Relaxed structures from a DFT study of W substituting for Ti at the (011) twin boundary in C54 TiSi2

They can include metastable forms and reference structures, such as a clean host or a free molecule. Learned potentials proposed many of the starting structures, and made any amorphous part.

A periodic cell (Si64Ti31W), relaxed in r2SCAN:
96
Lattice="9.5577 0 0 4.7789 8.228 8.5215 4.7789 -8.228 8.5215" pbc="T T T"
Ti 7.168 -0.002 0.001
Si 3.583 -0.724 2.13
Si 8.362 -0.712 2.13
Si 1.194 0.72 2.129
Si 5.971 0.719 2.132
Ti 3.582 2.054 2.129
Ti 8.361 2.054 2.128
Si 4.776 -2.778 4.263
Si 9.553 -2.782 4.264
Si 7.163 -1.333 4.262
Si 11.945 -1.336 4.26
Ti 4.775 0.006 4.265
Ti 9.555 -0.001 4.261
Si 7.165 1.336 4.263
Si 11.941 1.334 4.259
Si 4.78 2.782 4.261
Si 9.556 2.78 4.264
Ti 11.948 4.115 4.264
Si 3.582 -4.837 6.389
Si 8.356 -4.835 6.388
Si 5.971 -3.39 6.39
Si 10.752 -3.388 6.389
Ti 8.359 -2.057 6.391
Ti 13.137 -2.062 6.389
Si 5.973 -0.727 6.392
Si 10.749 -0.725 6.39
Si 8.36 0.723 6.392
Si 13.132 0.721 6.393
Ti 5.969 2.056 6.395
Ti 10.753 2.052 6.395
Si 3.59 3.393 6.392
Si 8.363 3.39 6.39
Si 5.974 4.839 6.391
Si 10.749 4.841 6.393
Ti 8.364 6.165 6.39
Ti 7.169 -8.222 8.518
Si 4.779 -6.892 8.517
Si 9.56 -6.895 8.52
Si 7.163 -5.446 8.521
Si 11.944 -5.449 8.518
Ti 9.555 -4.112 8.518
Ti 14.334 -4.105 8.521
Si 7.168 -2.777 8.521
Si 11.943 -2.781 8.518
Si 9.555 -1.334 8.517
Si 14.332 -1.331 8.516
Ti 7.163 0.006 8.527
Ti 11.949 0.005 8.525
Si 4.788 1.301 8.527
Si 9.555 1.337 8.52
Si 7.167 2.778 8.521
Si 11.933 2.815 8.527
Ti 9.559 4.114 8.527
Ti 14.331 4.116 8.525
Si 7.167 5.449 8.516
Si 11.948 5.445 8.516
Si 4.779 6.896 8.52
Si 9.555 6.892 8.522
Si 10.751 -4.834 10.65
Ti 10.753 -2.052 10.648
Si 10.742 0.72 10.643
Si 5.982 3.395 10.643
Ti 15.527 6.16 10.648
Si 5.973 -4.834 10.651
Si 8.361 -3.39 10.652
Si 13.14 -3.403 10.652
Ti 15.527 -2.052 10.653
Si 8.362 -0.733 10.65
Si 13.14 -0.718 10.651
Si 5.982 0.719 10.66
Ti 8.361 2.055 10.65
W 13.141 2.056 10.65
Si 10.74 3.395 10.659
Si 8.361 4.847 10.652
Si 13.14 4.833 10.652
Ti 10.753 6.16 10.653
Ti 11.947 -4.106 12.782
Si 9.556 -2.778 12.78
Si 14.337 -2.781 12.782
Si 11.947 -1.33 12.786
Si 16.725 -1.334 12.785
Ti 9.56 0.006 12.777
Ti 14.332 0.006 12.779
Si 7.168 1.337 12.781
Si 11.934 1.301 12.774
Si 9.555 2.778 12.781
Si 14.347 2.814 12.776
Ti 11.949 4.115 12.779
Ti 16.721 4.114 12.777
Ti 8.364 -2.057 14.91
Si 10.75 -0.727 14.909
Si 15.532 -0.726 14.911
Si 8.362 0.723 14.911
Si 13.148 0.722 14.91
Ti 10.753 2.056 14.905
Ti 15.527 2.051 14.905

A periodic cell (Si128Ti63W), relaxed in r2SCAN with the first 40 atoms held:
192
Lattice="9.5577 5.9227 0 -9.5577 5.9227 0 0 0 23.9105" pbc="T T T"
Ti -0.637 1.711 0
Ti -4.143 4.672 0
Ti 0.637 4.673 0
Ti 5.416 4.672 0
Ti -5.416 7.634 0
Ti -0.637 7.634 0
Ti 4.142 7.634 0
Ti 0.637 10.595 0
Si -3 2.649 1.154
Si 1.779 2.649 1.154
Si -6.558 5.611 1.154
Si -1.779 5.611 1.154
Si 3 5.611 1.154
Si 7.779 5.611 1.154
Si -3 8.572 1.154
Si 1.779 8.572 1.154
Si 0.604 0.649 1.992
Si -5.383 3.61 1.992
Si -0.604 3.61 1.992
Si 4.175 3.611 1.992
Si -4.175 6.572 1.992
Si 0.604 6.572 1.992
Si 5.383 6.572 1.992
Si -0.604 9.533 1.992
Si 0.604 0.649 21.918
Si -5.383 3.61 21.918
Si -0.604 3.61 21.918
Si 4.175 3.611 21.918
Si -4.175 6.572 21.918
Si 0.604 6.572 21.918
Si 5.383 6.572 21.918
Si -0.604 9.533 21.918
Si -3 2.649 22.756
Si 1.779 2.649 22.756
Si -6.558 5.611 22.756
Si -1.779 5.611 22.756
Si 3 5.611 22.756
Si 7.779 5.611 22.756
Si -3 8.572 22.756
Si 1.779 8.572 22.756
Ti -1.779 1.574 3.031
Ti -3 4.536 3.031
Ti 1.778 4.535 3.029
Ti 6.556 4.534 3.026
Ti -6.559 7.497 3.029
Ti -1.779 7.499 3.031
Ti 3 7.499 3.029
Ti 1.779 10.457 3.029
Si 0.588 2.504 3.982
Si -5.37 5.469 3.982
Si -0.587 5.468 3.981
Si 4.189 5.468 3.975
Si -4.192 8.429 3.977
Si 0.59 8.429 3.985
Si 5.365 8.431 3.98
Si -0.588 11.387 3.977
Si -1.783 3.522 5.024
Si 2.992 3.52 5.019
Si -7.773 6.479 5.024
Si -2.991 6.473 5.016
Si 1.788 6.482 5.023
Si 6.561 6.479 5.023
Si -1.79 9.446 5.021
Si 2.99 9.44 5.026
Ti -0.6 1.477 5.982
Ti -4.182 4.441 5.983
Ti 0.599 4.441 5.979
Ti 5.377 4.44 5.98
Ti -5.372 7.407 5.981
Ti -0.6 7.403 5.986
Ti 4.185 7.397 5.978
Ti 0.589 10.361 5.985
Si -2.987 2.397 6.93
Si 1.785 2.397 6.926
Si 7.778 5.332 6.915
Si -6.571 5.364 6.933
Si -1.788 5.357 6.933
Si 2.992 5.362 6.932
Si -2.994 8.322 6.931
Si 1.791 8.317 6.929
Si 0.591 0.451 7.972
Si -5.376 3.415 7.976
Si -0.588 3.413 7.974
Si 4.183 3.412 7.967
Si -4.189 6.373 7.983
Si 0.589 6.368 7.977
Si 5.351 6.399 8.006
Si -0.58 9.323 7.977
Ti -1.784 1.381 8.926
Ti -2.999 4.342 8.925
Ti 1.783 4.343 8.927
W 6.55 4.349 8.933
Ti -6.556 7.31 8.924
Ti -1.785 7.309 8.923
Ti 2.999 7.301 8.929
Ti 1.772 10.267 8.927
Si -4.189 8.213 9.934
Si 0.601 2.309 9.958
Si -5.386 5.265 9.957
Si -0.603 5.267 9.956
Si 4.159 5.261 9.967
Si 0.604 8.23 9.964
Si 5.38 8.227 9.95
Si -0.588 11.206 9.956
Si -1.776 3.274 10.798
Si 2.994 3.261 10.801
Si -7.771 6.235 10.804
Si -2.99 6.231 10.799
Si 1.773 6.233 10.803
Si 6.556 6.236 10.798
Si -1.75 9.21 10.809
Si 2.995 9.188 10.8
Ti -0.643 1.238 11.947
Ti -4.141 4.205 11.948
Ti 4.143 7.157 11.949
Ti 0.625 10.131 11.945
Ti 0.636 4.208 11.952
Ti 5.416 4.197 11.954
Ti -5.413 7.17 11.954
Ti -0.642 7.164 11.952
Si -1.776 3.268 13.104
Si 3.001 3.269 13.108
Si -7.782 6.227 13.108
Si -3.003 6.229 13.107
Si 1.777 6.228 13.109
Si 6.552 6.216 13.113
Si -1.782 9.199 13.109
Si 2.999 9.188 13.105
Si 0.601 2.304 13.946
Si -5.386 5.266 13.943
Si -0.605 5.267 13.947
Si 4.172 5.265 13.948
Si 0.603 8.229 13.944
Si 5.381 8.225 13.942
Si -4.178 8.228 13.95
Si -0.602 11.189 13.951
Ti -1.781 1.382 14.976
Ti -3.002 4.34 14.978
Ti 1.776 4.341 14.981
Ti 6.554 4.34 14.985
Ti -6.559 7.305 14.978
Ti -1.781 7.307 14.977
Ti 2.999 7.305 14.978
Ti 1.777 10.263 14.982
Si 0.588 0.449 15.934
Si -5.37 3.409 15.932
Si -0.592 3.408 15.933
Si 4.187 3.409 15.935
Si -4.191 6.37 15.933
Si 0.587 6.372 15.934
Si 5.367 6.372 15.932
Si -0.591 9.332 15.934
Si -2.992 2.397 16.975
Si 1.786 2.398 16.976
Si -6.567 5.357 16.977
Si -1.79 5.357 16.976
Si 2.989 5.359 16.977
Si 7.768 5.358 16.978
Si -2.992 8.319 16.977
Si 1.787 8.32 16.976
Ti -0.596 1.475 17.933
Ti -4.184 4.441 17.929
Ti 0.594 4.442 17.928
Ti 5.374 4.441 17.929
Ti -5.375 7.398 17.933
Ti -0.597 7.397 17.933
Ti 4.183 7.398 17.932
Ti 0.595 10.364 17.929
Si -1.788 3.519 18.886
Si 2.991 3.518 18.887
Si -7.77 6.481 18.885
Si -2.991 6.481 18.885
Si 1.788 6.481 18.885
Si 6.566 6.482 18.885
Si -1.788 9.441 18.887
Si 2.991 9.441 18.887
Si 0.589 2.506 19.93
Si -5.368 5.467 19.93
Si -0.589 5.467 19.929
Si 4.19 5.467 19.93
Si -4.19 8.43 19.93
Si 0.589 8.429 19.929
Si 5.368 8.43 19.93
Si -0.589 11.39 19.929
Ti -1.778 1.575 20.881
Ti -3 4.534 20.883
Ti 1.779 4.534 20.884
Ti 6.558 4.534 20.883
Ti -6.557 7.498 20.881
Ti -1.779 7.497 20.881
Ti 3 7.498 20.881
Ti 1.779 10.456 20.883

A periodic cell (Si128Ti63W), relaxed in r2SCAN with the first 40 atoms held:
192
Lattice="9.5577 5.9227 0 -9.5577 5.9227 0 0 0 23.9105" pbc="T T T"
Ti -0.637 1.711 0
Ti -4.143 4.672 0
Ti 0.637 4.673 0
Ti 5.416 4.672 0
Ti -5.416 7.634 0
Ti -0.637 7.634 0
Ti 4.142 7.634 0
Ti 0.637 10.595 0
Si -3 2.649 1.154
Si 1.779 2.649 1.154
Si -6.558 5.611 1.154
Si -1.779 5.611 1.154
Si 3 5.611 1.154
Si 7.779 5.611 1.154
Si -3 8.572 1.154
Si 1.779 8.572 1.154
Si 0.604 0.649 1.992
Si -5.383 3.61 1.992
Si -0.604 3.61 1.992
Si 4.175 3.611 1.992
Si -4.175 6.572 1.992
Si 0.604 6.572 1.992
Si 5.383 6.572 1.992
Si -0.604 9.533 1.992
Si 0.604 0.649 21.918
Si -5.383 3.61 21.918
Si -0.604 3.61 21.918
Si 4.175 3.611 21.918
Si -4.175 6.572 21.918
Si 0.604 6.572 21.918
Si 5.383 6.572 21.918
Si -0.604 9.533 21.918
Si -3 2.649 22.756
Si 1.779 2.649 22.756
Si -6.558 5.611 22.756
Si -1.779 5.611 22.756
Si 3 5.611 22.756
Si 7.779 5.611 22.756
Si -3 8.572 22.756
Si 1.779 8.572 22.756
Ti -1.779 1.574 3.029
Ti -3 4.534 3.029
Ti 1.779 4.534 3.029
Ti 6.558 4.534 3.028
Ti -6.558 7.498 3.03
Ti -1.779 7.497 3.029
Ti 3 7.497 3.03
Ti 1.778 10.457 3.029
Si 0.588 2.506 3.984
Si -5.368 5.466 3.979
Si -0.589 5.466 3.98
Si 4.189 5.466 3.98
Si -4.19 8.429 3.982
Si 0.588 8.429 3.982
Si 5.368 8.428 3.982
Si -0.59 11.39 3.981
Si -1.789 3.519 5.027
Si 2.99 3.519 5.026
Si -7.771 6.479 5.025
Si -2.992 6.479 5.024
Si 1.787 6.48 5.024
Si 6.566 6.48 5.024
Si -1.789 9.441 5.024
Si 2.991 9.441 5.025
Ti -0.597 1.477 5.984
Ti -4.186 4.44 5.981
Ti 0.594 4.443 5.986
Ti 5.373 4.441 5.982
Ti -5.377 7.399 5.98
Ti -0.598 7.399 5.978
Ti 4.182 7.399 5.98
Ti 0.594 10.361 5.982
Si -2.994 2.399 6.938
Si 1.787 2.397 6.936
Si -6.57 5.357 6.936
Si -1.792 5.359 6.932
Si 2.987 5.361 6.939
Si 7.766 5.36 6.933
Si -2.993 8.32 6.93
Si 1.788 8.316 6.932
Si 0.59 0.449 7.982
Si -5.371 3.409 7.979
Si -0.592 3.402 7.971
Si 4.184 3.412 7.976
Si -4.189 6.373 7.975
Si 0.584 6.377 7.982
Si 5.364 6.373 7.982
Si -0.596 9.332 7.975
Ti -1.779 1.381 8.934
Ti -2.997 4.349 8.937
Ti 1.771 4.342 8.938
Ti 6.554 4.337 8.924
Ti -6.557 7.303 8.932
Ti -1.775 7.304 8.929
Ti 2.991 7.305 8.939
Ti 1.774 10.264 8.936
Si 0.615 8.208 9.948
Si 0.602 2.3 9.966
Si -5.383 5.266 9.96
Si -0.61 5.282 9.992
Si 4.175 5.263 9.958
Si -4.18 8.227 9.962
Si 5.378 8.233 9.966
Si -0.606 11.182 9.968
Si -1.78 3.261 10.806
Si 3 3.262 10.804
Si -7.781 6.226 10.804
Si -2.992 6.236 10.806
Si 1.785 6.223 10.813
Si 6.551 6.23 10.802
Si -1.812 9.197 10.813
Si 3.008 9.195 10.805
Ti -0.637 1.239 11.957
Ti -4.141 4.215 11.955
Ti 0.63 4.195 11.956
Ti 5.415 4.206 11.955
Ti -5.41 7.162 11.957
W -0.624 7.2 11.956
Ti 4.138 7.161 11.957
Ti 0.624 10.109 11.955
Si -1.779 3.263 13.106
Si 3.001 3.263 13.108
Si -7.783 6.224 13.108
Si -2.992 6.235 13.106
Si 1.785 6.221 13.099
Si 6.55 6.229 13.11
Si -1.812 9.198 13.098
Si 3.009 9.195 13.107
Si 0.603 2.3 13.945
Si -0.61 5.283 13.918
Si -4.179 8.227 13.95
Si 5.38 8.233 13.945
Si -0.607 11.183 13.943
Si -5.384 5.268 13.95
Si 4.174 5.264 13.952
Si 0.616 8.208 13.962
Ti -1.779 1.383 14.975
Ti -2.997 4.349 14.976
Ti 1.771 4.341 14.975
Ti 6.553 4.336 14.989
Ti -6.557 7.304 14.977
Ti -1.775 7.305 14.981
Ti 2.991 7.306 14.97
Ti 1.774 10.263 14.976
Si 0.589 0.447 15.93
Si -5.371 3.408 15.931
Si -0.592 3.401 15.94
Si 4.185 3.411 15.935
Si -4.189 6.372 15.937
Si 0.583 6.376 15.931
Si 5.364 6.372 15.93
Si -0.597 9.331 15.936
Si -2.994 2.4 16.972
Si 1.786 2.397 16.975
Si -6.57 5.355 16.975
Si -1.792 5.358 16.98
Si 2.988 5.36 16.973
Si 7.766 5.358 16.978
Si -2.994 8.32 16.981
Si 1.788 8.317 16.978
Ti -0.597 1.476 17.928
Ti -4.186 4.442 17.928
Ti 0.594 4.444 17.924
Ti 5.373 4.443 17.927
Ti -5.377 7.397 17.932
Ti -0.598 7.397 17.934
Ti 4.182 7.397 17.933
Ti 0.594 10.362 17.928
Si -1.789 3.518 18.885
Si 2.99 3.519 18.886
Si -7.771 6.48 18.885
Si -2.992 6.48 18.887
Si 1.787 6.482 18.885
Si 6.565 6.482 18.885
Si -1.788 9.44 18.887
Si 2.991 9.441 18.887
Si 0.588 2.507 19.927
Si -5.368 5.467 19.93
Si -0.589 5.466 19.93
Si 4.189 5.467 19.929
Si -4.19 8.43 19.928
Si 0.589 8.43 19.929
Si 5.368 8.43 19.929
Si -0.589 11.39 19.928
Ti -1.779 1.575 20.881
Ti -3 4.534 20.883
Ti 1.779 4.534 20.883
Ti 6.558 4.534 20.883
Ti -6.558 7.498 20.88
Ti -1.779 7.497 20.881
Ti 3.001 7.498 20.88
Ti 1.779 10.456 20.883

A slab (Si128Ti63W), relaxed in r2SCAN with the first 40 atoms held:
192
Lattice="9.5577 5.9227 0 -9.5577 5.9227 0 0 0 36.36" pbc="T T F"
Si 0.636 0.672 14.702
Si -5.349 3.63 14.705
Si -0.57 3.63 14.705
Si 4.209 3.63 14.705
Si -4.143 6.595 14.702
Si 0.636 6.595 14.702
Si 5.415 6.595 14.702
Si -0.57 9.553 14.705
Si -2.964 2.669 15.547
Si 1.815 2.669 15.547
Si -6.527 5.633 15.548
Si -1.748 5.633 15.548
Si 3.031 5.633 15.548
Si 7.81 5.633 15.548
Si -2.964 8.592 15.547
Si 1.815 8.592 15.547
Ti -0.604 1.732 16.701
Ti -4.108 4.691 16.7
Ti 0.671 4.692 16.7
Ti 5.45 4.691 16.7
Ti -5.383 7.656 16.701
Ti -0.604 7.655 16.701
Ti 4.175 7.655 16.701
Ti 0.671 10.614 16.7
Si -2.963 2.673 17.856
Si 1.816 2.673 17.856
Si -6.526 5.635 17.856
Si -1.747 5.635 17.856
Si 3.032 5.635 17.856
Si 7.811 5.635 17.856
Si -2.963 8.596 17.856
Si 1.816 8.596 17.856
Si 0.637 0.671 18.694
Si -5.348 3.632 18.695
Si -0.569 3.632 18.695
Si 4.21 3.632 18.695
Si -4.142 6.594 18.694
Si 0.637 6.594 18.694
Si 5.416 6.594 18.694
Si -0.569 9.555 18.695
Si -0.21 3.075 6.499
Si 4.569 3.074 6.499
Si -0.21 8.997 6.499
Si 4.569 8.998 6.499
Si -5.429 5.338 6.906
Si -0.65 5.338 6.906
Si 4.128 5.338 6.906
Si -0.65 11.261 6.906
Ti -2.951 4.286 7.747
Ti 1.828 4.286 7.747
Ti 6.607 4.286 7.747
Ti 1.828 10.209 7.747
Ti -1.767 1.412 7.801
Ti -6.547 7.335 7.801
Ti -1.768 7.335 7.801
Ti 3.011 7.335 7.801
Si -8.89 6.335 8.734
Si -4.111 6.335 8.734
Si 0.668 6.335 8.734
Si 5.447 6.335 8.734
Si -5.333 3.396 8.818
Si -0.554 3.396 8.818
Si 4.225 3.397 8.818
Si -0.554 9.319 8.818
Si -2.967 2.44 9.727
Si 1.812 2.44 9.727
Si -6.502 5.354 9.726
Si -1.723 5.354 9.726
Si 3.056 5.354 9.726
Si 7.835 5.354 9.726
Si -2.967 8.363 9.727
Si 1.812 8.363 9.727
Ti -0.564 1.477 10.703
Ti -4.131 4.471 10.728
Ti 0.648 4.471 10.728
Ti 5.427 4.471 10.728
Ti -5.343 7.4 10.703
Ti -0.564 7.4 10.703
Ti 4.215 7.4 10.703
Ti 0.648 10.393 10.728
Si -1.753 3.527 11.686
Si 3.026 3.527 11.686
Si -7.726 6.507 11.668
Si -2.947 6.507 11.669
Si 1.831 6.507 11.669
Si 6.61 6.507 11.668
Si -1.753 9.45 11.686
Si 3.026 9.45 11.686
Si 0.622 2.517 12.719
Si -5.333 5.48 12.723
Si -0.554 5.48 12.723
Si 4.225 5.48 12.723
Si -4.157 8.44 12.719
Si 0.622 8.44 12.719
Si 5.4 8.44 12.719
Si -0.554 11.403 12.723
Ti -1.749 1.593 13.671
Ti -2.965 4.553 13.672
Ti 1.814 4.553 13.672
Ti 6.593 4.553 13.672
Ti -6.528 7.516 13.67
Ti -1.749 7.515 13.671
Ti 3.03 7.516 13.671
Ti 1.814 10.476 13.672
Ti -1.745 1.595 19.73
Ti -2.966 4.556 19.727
Ti 1.813 4.556 19.729
Ti 6.591 4.558 19.727
Ti -6.522 7.518 19.727
Ti -1.744 7.518 19.73
Ti 3.034 7.519 19.733
Ti 1.812 10.481 19.731
Si 0.621 2.526 20.68
Si -5.333 5.487 20.677
Si -0.555 5.486 20.681
Si 4.225 5.487 20.681
Si -4.156 8.452 20.68
Si 0.62 8.452 20.684
Si 5.403 8.453 20.687
Si -0.557 11.409 20.684
Si -1.755 3.539 21.725
Si 3.027 3.539 21.724
Si -7.737 6.502 21.719
Si -2.96 6.498 21.717
Si 1.815 6.499 21.722
Si 6.599 6.495 21.723
Si -1.757 9.465 21.725
Si 3.021 9.456 21.718
Ti -0.559 1.493 22.68
Ti -4.158 4.466 22.685
Ti 0.627 4.46 22.683
Ti 5.401 4.457 22.683
Ti -5.346 7.418 22.677
Ti -0.568 7.419 22.679
Ti 4.212 7.42 22.682
Ti 0.627 10.384 22.687
Si -2.953 2.425 23.632
Si 1.809 2.394 23.607
Si -6.542 5.382 23.638
Si -1.759 5.379 23.632
Si 3.01 5.38 23.64
Si 7.791 5.379 23.635
Si -2.956 8.346 23.631
Si 1.819 8.339 23.633
Si 0.621 0.446 24.669
Si -5.342 3.438 24.689
Si -0.561 3.437 24.672
Si 4.234 3.458 24.71
Si -4.141 6.383 24.657
Si 0.626 6.379 24.669
Si 5.412 6.385 24.671
Si -0.561 9.355 24.686
Ti -1.744 1.414 25.631
Ti -2.963 4.347 25.647
W -6.529 7.337 25.627
Ti -1.749 7.328 25.628
Ti 3.027 7.333 25.63
Ti 1.82 10.262 25.648
Ti 1.824 4.335 25.654
Ti 6.598 4.339 25.65
Si 0.639 2.305 26.606
Si -5.35 5.292 26.593
Si -0.58 5.305 26.642
Si 4.194 5.306 26.621
Si -4.1 8.222 26.629
Si 0.655 8.217 26.633
Si 5.437 8.224 26.633
Si -0.586 11.225 26.632
Si -2.95 6.252 27.529
Si 1.819 6.259 27.535
Si 6.601 6.262 27.53
Si -1.741 3.296 27.629
Si 3.054 3.254 27.613
Si -7.756 6.281 27.556
Si -1.725 9.202 27.627
Si 3.039 9.196 27.616
Ti 0.655 4.226 28.532
Ti 5.397 4.264 28.54
Ti -0.583 1.251 28.578
Ti -4.202 4.295 28.565
Ti -0.579 7.145 28.609
Ti 4.194 7.148 28.597
Ti -5.31 7.154 28.601
Ti 0.622 10.201 28.552
Si -3.068 2.285 29.436
Si 1.723 8.195 29.448
Si 1.784 2.196 29.458
Si -3.015 8.237 29.483
Si -7.206 5.827 29.808
Si 6.955 5.944 29.844
Si 2.148 5.935 29.854
Si -2.658 5.966 29.852

A slab (Si128Ti63W), relaxed in r2SCAN with the first 40 atoms held:
192
Lattice="9.5577 5.9227 0 -9.5577 5.9227 0 0 0 36.36" pbc="T T F"
Si 0.636 0.672 14.702
Si -5.349 3.63 14.705
Si -0.57 3.63 14.705
Si 4.209 3.63 14.705
Si -4.143 6.595 14.702
Si 0.636 6.595 14.702
Si 5.415 6.595 14.702
Si -0.57 9.553 14.705
Si -2.964 2.669 15.547
Si 1.815 2.669 15.547
Si -6.527 5.633 15.548
Si -1.748 5.633 15.548
Si 3.031 5.633 15.548
Si 7.81 5.633 15.548
Si -2.964 8.592 15.547
Si 1.815 8.592 15.547
Ti -0.604 1.732 16.701
Ti -4.108 4.691 16.7
Ti 0.671 4.692 16.7
Ti 5.45 4.691 16.7
Ti -5.383 7.656 16.701
Ti -0.604 7.655 16.701
Ti 4.175 7.655 16.701
Ti 0.671 10.614 16.7
Si -2.963 2.673 17.856
Si 1.816 2.673 17.856
Si -6.526 5.635 17.856
Si -1.747 5.635 17.856
Si 3.032 5.635 17.856
Si 7.811 5.635 17.856
Si -2.963 8.596 17.856
Si 1.816 8.596 17.856
Si 0.637 0.671 18.694
Si -5.348 3.632 18.695
Si -0.569 3.632 18.695
Si 4.21 3.632 18.695
Si -4.142 6.594 18.694
Si 0.637 6.594 18.694
Si 5.416 6.594 18.694
Si -0.569 9.555 18.695
Si -0.213 3.076 6.499
Si 4.566 3.076 6.499
Si -0.213 8.999 6.499
Si 4.565 8.999 6.498
Si -5.43 5.339 6.906
Si -0.651 5.339 6.906
Si 4.128 5.339 6.906
Si -0.651 11.262 6.906
Ti -2.951 4.286 7.746
Ti 1.828 4.286 7.747
Ti 6.607 4.286 7.746
Ti 1.828 10.209 7.747
Ti -1.768 1.413 7.801
Ti -6.547 7.336 7.801
Ti -1.768 7.335 7.801
Ti 3.011 7.336 7.801
Si -8.89 6.335 8.734
Si -4.111 6.335 8.734
Si 0.668 6.335 8.734
Si 5.447 6.335 8.734
Si -5.333 3.397 8.818
Si -0.554 3.397 8.818
Si 4.225 3.397 8.818
Si -0.554 9.319 8.818
Si -2.967 2.441 9.727
Si 1.812 2.441 9.727
Si -6.502 5.354 9.726
Si -1.723 5.354 9.726
Si 3.055 5.354 9.726
Si 7.834 5.354 9.726
Si -2.967 8.363 9.727
Si 1.812 8.363 9.727
Ti -0.564 1.477 10.703
Ti -4.131 4.471 10.728
Ti 0.647 4.471 10.728
Ti 5.426 4.471 10.728
Ti -5.343 7.4 10.703
Ti -0.564 7.4 10.703
Ti 4.214 7.4 10.704
Ti 0.648 10.394 10.728
Si -1.753 3.527 11.686
Si 3.026 3.527 11.686
Si -7.727 6.507 11.668
Si -2.948 6.507 11.669
Si 1.831 6.507 11.668
Si 6.61 6.507 11.669
Si -1.753 9.45 11.686
Si 3.026 9.45 11.686
Si 0.621 2.517 12.719
Si -5.333 5.48 12.723
Si -0.554 5.48 12.723
Si 4.224 5.48 12.724
Si -4.157 8.44 12.718
Si 0.621 8.44 12.719
Si 5.4 8.44 12.719
Si -0.554 11.403 12.723
Ti -1.749 1.593 13.671
Ti -2.965 4.554 13.672
Ti 1.814 4.553 13.672
Ti 6.593 4.553 13.672
Ti -6.528 7.516 13.67
Ti -1.749 7.516 13.671
Ti 3.03 7.516 13.67
Ti 1.814 10.476 13.672
Ti -1.745 1.594 19.731
Ti -2.966 4.558 19.73
Ti 1.813 4.556 19.728
Ti 6.59 4.556 19.725
Ti -6.524 7.518 19.73
Ti -1.744 7.519 19.732
Ti 3.035 7.519 19.729
Ti 1.813 10.479 19.728
Si 0.622 2.527 20.684
Si -5.336 5.489 20.684
Si -0.553 5.489 20.683
Si 4.224 5.488 20.676
Si -4.156 8.45 20.677
Si 0.625 8.451 20.686
Si 5.401 8.453 20.682
Si -0.554 11.408 20.679
Si -1.751 3.543 21.725
Si 3.026 3.54 21.721
Si -7.738 6.496 21.722
Si -2.957 6.49 21.713
Si 1.822 6.498 21.72
Si 6.595 6.498 21.721
Si -1.757 9.467 21.721
Si 3.024 9.461 21.725
Ti -0.564 1.496 22.681
Ti -4.15 4.461 22.684
Ti 0.631 4.46 22.68
Ti 5.409 4.461 22.681
Ti -5.337 7.424 22.68
Ti -0.564 7.42 22.683
Ti 4.22 7.415 22.677
Ti 0.623 10.38 22.683
Si -2.949 2.421 23.631
Si 1.822 2.418 23.628
Si -6.541 5.384 23.638
Si -1.756 5.378 23.639
Si 3.022 5.383 23.637
Si 7.809 5.353 23.618
Si -2.953 8.347 23.632
Si 1.83 8.341 23.628
Si 0.632 0.454 24.664
Si -5.338 3.44 24.683
Si -0.553 3.44 24.683
Si 4.218 3.436 24.674
Si -4.142 6.377 24.67
Si 0.635 6.373 24.666
Si 5.401 6.399 24.694
Si -0.546 9.35 24.679
Ti -1.746 1.41 25.627
W 6.599 4.335 25.647
Ti -6.52 7.337 25.627
Ti -1.744 7.34 25.63
Ti 3.037 7.333 25.629
Ti -2.952 4.34 25.65
Ti 1.827 4.337 25.65
Ti 1.819 10.262 25.653
Si 0.662 2.298 26.627
Si -5.359 5.302 26.624
Si -0.572 5.299 26.627
Si 4.18 5.3 26.62
Si -4.125 8.198 26.592
Si 0.669 8.219 26.629
Si 5.443 8.223 26.618
Si -0.574 11.231 26.627
Si -7.723 6.261 27.538
Si -2.935 6.263 27.531
Si 1.829 6.26 27.538
Si 6.601 6.268 27.517
Si -1.725 3.282 27.627
Si 3.054 3.272 27.622
Si -1.71 9.23 27.637
Si 3.06 9.2 27.626
Ti 5.39 4.281 28.541
Ti 0.622 10.196 28.546
Ti -0.589 1.219 28.589
Ti -4.157 4.285 28.557
Ti 0.633 4.265 28.552
Ti 4.226 7.14 28.594
Ti -5.336 7.154 28.597
Ti -0.575 7.15 28.591
Si 1.734 2.248 29.443
Si -3.045 8.238 29.448
Si 1.734 8.192 29.442
Si -3.042 2.294 29.462
Si -7.336 5.906 29.845
Si 6.93 5.937 29.834
Si 2.194 5.93 29.854
Si -2.615 5.977 29.854
